Relaxed structures from a DFT study of gaseous TiF(NH3); name: amminefluorotitanium

They can include metastable forms and fragments. An ion may have rearranged or come apart. Learned potentials proposed many of the starting structures.

The neutral form of TiF(NH3) (1 F, 3 H, 1 N and 1 Ti atoms, quartet), relaxed in ωB97X-D3(BJ):
6
pbc="F F F"
Ti -0.077 -1.372 0.285
F -0.152 -3.18 0.669
N 0.042 0.867 -0.182
H -0.88 1.264 -0.349
H 0.606 1.042 -1.011
H 0.462 1.381 0.589

The anion of TiF(NH3) (1 F, 3 H, 1 N and 1 Ti atoms, charge -1, triplet), relaxed in ωB97X-D3(BJ):
6
pbc="F F F"
Ti -0.056 -1.333 0.285
F -0.12 -3.174 0.68
N 0.033 0.862 -0.185
H -0.908 1.243 -0.321
H 0.572 1.026 -1.039
H 0.479 1.376 0.58
